Relaxed surfaces of LiLa2Lu5Pd4 (P4/mmm)

Miller indices refer to the conventional cell with roughly a = 3.5 Å, c = 23.7 Å. A slab's termination, or an adsorbate's site, needn't be the most stable one. Unless it was free, the lattice is the bulk crystal's, which may come from another functional.

A (001) slab (2 La, 1 Li, 5 Lu and 4 Pd atoms), relaxed in r2SCAN with the first 8 atoms held:
12
Lattice="3.4418 0 0 0 3.4418 0 0 0 37.2489" pbc="T T F"
Lu 0 0 13.176
Pd 1.721 1.721 14.799
Lu 0 0 16.52
Pd 1.721 1.721 18.205
Lu 0 0 19.916
Pd 1.721 1.721 21.626
Lu 0 0 23.311
Pd 1.721 1.721 25.033
Li 0 0 7.773
La 1.721 1.721 10.386
Lu 0 0 26.68
La 1.721 1.721 29.398
